Relaxed structures from a DFT study of Ti(N(CH3)2) adsorbed on Al-terminated γ-TiAl(110)

They can include metastable forms and reference structures, such as a clean host or a free molecule. Learned potentials proposed many of the starting structures, and made any amorphous part.

A slab (Al48C2H6NTi37, net moment 0.3 μB), relaxed in rev-vdW-DF2 with the first 48 atoms held:
94
Lattice="12.1905 0 0 -4.0635 11.2331 0 0 0 27.5" pbc="T T F"
Al 0 1.404 6
Al 4.064 1.404 6
Al 8.127 1.404 6
Al 0 4.212 6
Al 4.064 4.212 6
Al 8.127 4.212 6
Al 0 7.021 6
Al 4.064 7.021 6
Al 8.127 7.021 6
Al 0 9.829 6
Al 4.064 9.829 6
Al 8.127 9.829 6
Ti 2.032 0 7.404
Ti 6.095 0 7.404
Ti 10.159 0 7.404
Ti 2.032 2.808 7.404
Ti 6.095 2.808 7.404
Ti 10.159 2.808 7.404
Ti -2.032 5.617 7.404
Ti 2.032 5.617 7.404
Ti 6.095 5.617 7.404
Ti -2.032 8.425 7.404
Ti 2.032 8.425 7.404
Ti 6.095 8.425 7.404
Al 0 1.404 8.808
Al 4.064 1.404 8.808
Al 8.127 1.404 8.808
Al 0 4.212 8.808
Al 4.064 4.212 8.808
Al 8.127 4.212 8.808
Al 0 7.021 8.808
Al 4.064 7.021 8.808
Al 8.127 7.021 8.808
Al 0 9.829 8.808
Al 4.064 9.829 8.808
Al 8.127 9.829 8.808
Ti 2.032 0 10.212
Ti 6.095 0 10.212
Ti 10.159 0 10.212
Ti 2.032 2.808 10.212
Ti 6.095 2.808 10.212
Ti 10.159 2.808 10.212
Ti -2.032 5.617 10.212
Ti 2.032 5.617 10.212
Ti 6.095 5.617 10.212
Ti -2.032 8.425 10.212
Ti 2.032 8.425 10.212
Ti 6.095 8.425 10.212
Al 0.013 1.418 11.61
Al 4.044 1.436 11.613
Al 0.001 4.227 11.627
Al 4.073 4.217 11.639
Al 8.12 4.192 11.633
Al 0.002 7.023 11.637
Al 4.066 7.035 11.642
Al 8.125 7.01 11.627
Al -0.033 9.803 11.61
Al 8.141 9.815 11.615
Al 8.137 1.391 11.656
Al 4.076 9.834 11.657
Ti 2.01 2.84 13.028
Ti 10.181 2.794 13.031
Ti 6.112 5.601 13.043
Ti 10.134 5.607 13.035
Ti -2.033 8.412 13.049
Ti 6.127 8.438 13.044
Ti -2.05 11.231 12.997
Ti 1.895 11.216 12.99
Ti 6.223 11.232 13.024
Ti 6.109 2.76 13.108
Ti 2.046 5.646 13.052
Ti 2.007 8.466 13.103
Al 3.979 1.451 14.342
Al -0.021 6.999 14.348
Al 0.029 1.419 14.36
Al 8.215 1.375 14.398
Al -0.003 4.227 14.351
Al 4.056 4.225 14.358
Al 8.144 4.197 14.366
Al 4.096 7.041 14.359
Al 8.13 7.014 14.362
Al 8.166 9.821 14.374
Al 4.155 9.861 14.394
Al -0.133 9.795 14.52
Ti 1.976 11.178 15.476
N 0.383 10.226 16.427
H 2.289 9.276 16.648
H 2.701 0.142 16.713
H 0.937 8.243 17.064
C 1.271 9.296 17.128
C -0.735 10.667 17.273
H -1.367 9.812 17.574
H 1.399 9.58 18.187
H -0.368 11.165 18.188

A slab (Al48C2H6NTi37, net moment 0.6 μB), relaxed in rev-vdW-DF2 with the first 48 atoms held:
94
Lattice="12.1905 0 0 -4.0635 11.2331 0 0 0 27.5" pbc="T T F"
Al 0 1.404 6
Al 4.064 1.404 6
Al 8.127 1.404 6
Al 0 4.212 6
Al 4.064 4.212 6
Al 8.127 4.212 6
Al 0 7.021 6
Al 4.064 7.021 6
Al 8.127 7.021 6
Al 0 9.829 6
Al 4.064 9.829 6
Al 8.127 9.829 6
Ti 2.032 0 7.404
Ti 6.095 0 7.404
Ti 10.159 0 7.404
Ti 2.032 2.808 7.404
Ti 6.095 2.808 7.404
Ti 10.159 2.808 7.404
Ti -2.032 5.617 7.404
Ti 2.032 5.617 7.404
Ti 6.095 5.617 7.404
Ti -2.032 8.425 7.404
Ti 2.032 8.425 7.404
Ti 6.095 8.425 7.404
Al 0 1.404 8.808
Al 4.064 1.404 8.808
Al 8.127 1.404 8.808
Al 0 4.212 8.808
Al 4.064 4.212 8.808
Al 8.127 4.212 8.808
Al 0 7.021 8.808
Al 4.064 7.021 8.808
Al 8.127 7.021 8.808
Al 0 9.829 8.808
Al 4.064 9.829 8.808
Al 8.127 9.829 8.808
Ti 2.032 0 10.212
Ti 6.095 0 10.212
Ti 10.159 0 10.212
Ti 2.032 2.808 10.212
Ti 6.095 2.808 10.212
Ti 10.159 2.808 10.212
Ti -2.032 5.617 10.212
Ti 2.032 5.617 10.212
Ti 6.095 5.617 10.212
Ti -2.032 8.425 10.212
Ti 2.032 8.425 10.212
Ti 6.095 8.425 10.212
Al 0.026 1.385 11.626
Al 4.056 1.388 11.613
Al 8.114 1.403 11.65
Al 0.025 4.231 11.626
Al 4.058 4.228 11.613
Al -0.005 7.013 11.639
Al 4.067 7.038 11.629
Al 8.126 7.01 11.642
Al -0.004 9.814 11.631
Al 4.07 9.848 11.64
Al 8.124 9.827 11.64
Al 8.111 4.215 11.65
Ti 10.228 2.809 12.924
Ti 6.067 0.007 13.044
Ti 2.083 2.808 13.002
Ti 5.99 2.808 13.021
Ti 2.048 5.631 13.037
Ti 6.066 5.616 13.043
Ti 2.038 8.434 13.046
Ti -2.024 11.215 13.038
Ti 10.172 0.043 13.108
Ti 10.163 5.573 13.111
Ti -2.038 8.394 13.051
Ti 6.09 8.448 13.051
Al 0.093 1.404 14.393
Al 4.039 1.391 14.366
Al 8.042 1.421 14.388
Al 0.093 4.213 14.39
Al 4.045 4.224 14.367
Al 8.037 4.199 14.391
Al 0.018 7.017 14.367
Al 4.062 7.038 14.364
Al 8.101 7.011 14.37
Al -0.008 9.813 14.361
Al 4.048 9.849 14.369
Al 8.146 9.824 14.371
Ti 10.189 2.812 15.559
H 8.668 2.769 17.378
N 10.786 2.802 17.361
H 0.677 2.832 17.562
C 9.53 2.773 18.092
C -0.224 2.81 18.192
H 9.425 1.863 18.713
H 9.397 3.664 18.736
H -0.18 1.909 18.834
H -0.208 3.695 18.858

A slab (Al48C2H6NTi37, net moment 0.3 μB), relaxed in rev-vdW-DF2 with the first 48 atoms held:
94
Lattice="12.1905 0 0 -4.0635 11.2331 0 0 0 27.5" pbc="T T F"
Al 0 1.404 6
Al 4.064 1.404 6
Al 8.127 1.404 6
Al 0 4.212 6
Al 4.064 4.212 6
Al 8.127 4.212 6
Al 0 7.021 6
Al 4.064 7.021 6
Al 8.127 7.021 6
Al 0 9.829 6
Al 4.064 9.829 6
Al 8.127 9.829 6
Ti 2.032 0 7.404
Ti 6.095 0 7.404
Ti 10.159 0 7.404
Ti 2.032 2.808 7.404
Ti 6.095 2.808 7.404
Ti 10.159 2.808 7.404
Ti -2.032 5.617 7.404
Ti 2.032 5.617 7.404
Ti 6.095 5.617 7.404
Ti -2.032 8.425 7.404
Ti 2.032 8.425 7.404
Ti 6.095 8.425 7.404
Al 0 1.404 8.808
Al 4.064 1.404 8.808
Al 8.127 1.404 8.808
Al 0 4.212 8.808
Al 4.064 4.212 8.808
Al 8.127 4.212 8.808
Al 0 7.021 8.808
Al 4.064 7.021 8.808
Al 8.127 7.021 8.808
Al 0 9.829 8.808
Al 4.064 9.829 8.808
Al 8.127 9.829 8.808
Ti 2.032 0 10.212
Ti 6.095 0 10.212
Ti 10.159 0 10.212
Ti 2.032 2.808 10.212
Ti 6.095 2.808 10.212
Ti 10.159 2.808 10.212
Ti -2.032 5.617 10.212
Ti 2.032 5.617 10.212
Ti 6.095 5.617 10.212
Ti -2.032 8.425 10.212
Ti 2.032 8.425 10.212
Ti 6.095 8.425 10.212
Al -0.005 1.381 11.641
Al 4.07 1.416 11.631
Al 8.127 1.41 11.637
Al -0.005 4.193 11.625
Al 4.071 4.22 11.637
Al 8.129 4.226 11.636
Al 0.009 7.008 11.609
Al 4.045 6.991 11.613
Al 0.016 9.845 11.615
Al 4.03 9.854 11.611
Al 8.142 7.031 11.655
Al 8.137 9.824 11.655
Ti 6.098 0.018 13.049
Ti 2.027 2.797 13.042
Ti 6.098 2.842 13.04
Ti 10.167 2.78 13.048
Ti -2.003 5.622 13.031
Ti 1.995 5.593 13.027
Ti -1.908 8.427 13.021
Ti 2.01 8.428 12.998
Ti 5.967 8.44 12.989
Ti -1.997 11.219 13.046
Ti 6.118 5.665 13.108
Ti 6.062 11.191 13.101
Al 3.978 6.975 14.337
Al 0.016 1.371 14.358
Al 4.077 1.418 14.36
Al 8.109 1.43 14.353
Al -0.002 4.192 14.36
Al 4.048 4.212 14.354
Al 8.155 4.219 14.363
Al 0.021 7.01 14.361
Al 8.222 7.044 14.401
Al 0.043 9.839 14.374
Al 8.216 9.795 14.391
Al 3.93 9.859 14.521
Ti 6.041 8.473 15.476
N 4.443 9.424 16.425
H 6.346 10.383 16.647
H 2.708 8.26 16.713
H 9.054 0.174 17.071
C 5.329 10.355 17.129
C 3.333 8.97 17.273
H 2.695 9.819 17.581
H 3.707 8.47 18.184
H 5.461 10.067 18.186

A slab (Al48C2H6NTi37, net moment 0.4 μB), relaxed in rev-vdW-DF2 with the first 48 atoms held:
94
Lattice="12.1905 0 0 -4.0635 11.2331 0 0 0 27.5" pbc="T T F"
Al 0 1.404 6
Al 4.064 1.404 6
Al 8.127 1.404 6
Al 0 4.212 6
Al 4.064 4.212 6
Al 8.127 4.212 6
Al 0 7.021 6
Al 4.064 7.021 6
Al 8.127 7.021 6
Al 0 9.829 6
Al 4.064 9.829 6
Al 8.127 9.829 6
Ti 2.032 0 7.404
Ti 6.095 0 7.404
Ti 10.159 0 7.404
Ti 2.032 2.808 7.404
Ti 6.095 2.808 7.404
Ti 10.159 2.808 7.404
Ti -2.032 5.617 7.404
Ti 2.032 5.617 7.404
Ti 6.095 5.617 7.404
Ti -2.032 8.425 7.404
Ti 2.032 8.425 7.404
Ti 6.095 8.425 7.404
Al 0 1.404 8.808
Al 4.064 1.404 8.808
Al 8.127 1.404 8.808
Al 0 4.212 8.808
Al 4.064 4.212 8.808
Al 8.127 4.212 8.808
Al 0 7.021 8.808
Al 4.064 7.021 8.808
Al 8.127 7.021 8.808
Al 0 9.829 8.808
Al 4.064 9.829 8.808
Al 8.127 9.829 8.808
Ti 2.032 0 10.212
Ti 6.095 0 10.212
Ti 10.159 0 10.212
Ti 2.032 2.808 10.212
Ti 6.095 2.808 10.212
Ti 10.159 2.808 10.212
Ti -2.032 5.617 10.212
Ti 2.032 5.617 10.212
Ti 6.095 5.617 10.212
Ti -2.032 8.425 10.212
Ti 2.032 8.425 10.212
Ti 6.095 8.425 10.212
Al 0.001 1.398 11.642
Al 4.057 1.39 11.641
Al 8.131 1.422 11.628
Al -0.001 4.215 11.64
Al 4.059 4.197 11.631
Al 8.133 4.226 11.639
Al 0.022 7.009 11.639
Al 4.062 7.003 11.612
Al 8.108 7.01 11.64
Al 0.022 9.843 11.635
Al 4.065 9.845 11.61
Al 8.103 9.842 11.636
Ti -2.029 8.428 12.902
Ti 6.122 0.007 13.037
Ti 10.136 0.011 13.038
Ti 6.096 2.81 13.046
Ti 2.048 5.608 13.04
Ti 6.074 5.614 13.041
Ti 2.111 8.425 13.006
Ti 6.014 8.425 13.007
Ti 2.03 2.778 13.051
Ti 10.159 2.837 13.052
Ti -2.026 5.66 13.107
Ti -2.035 11.183 13.125
Al -0.025 1.401 14.37
Al 4.083 1.392 14.368
Al 8.13 1.423 14.362
Al 0.025 4.215 14.371
Al 4.058 4.197 14.362
Al 8.109 4.228 14.368
Al 0.091 7.035 14.399
Al 4.059 7.008 14.362
Al 8.04 7.036 14.396
Al 0.106 9.824 14.395
Al 4.065 9.841 14.366
Al 8.02 9.823 14.397
Ti -2.031 8.505 15.522
H -2.038 6.774 17.215
N -2.03 8.878 17.377
H -2.022 10.942 17.702
C -2.035 7.569 18.001
C -2.025 10.006 18.277
H -1.135 7.395 18.62
H 9.254 7.403 18.621
H -2.919 10 18.931
H -1.131 9.993 18.93
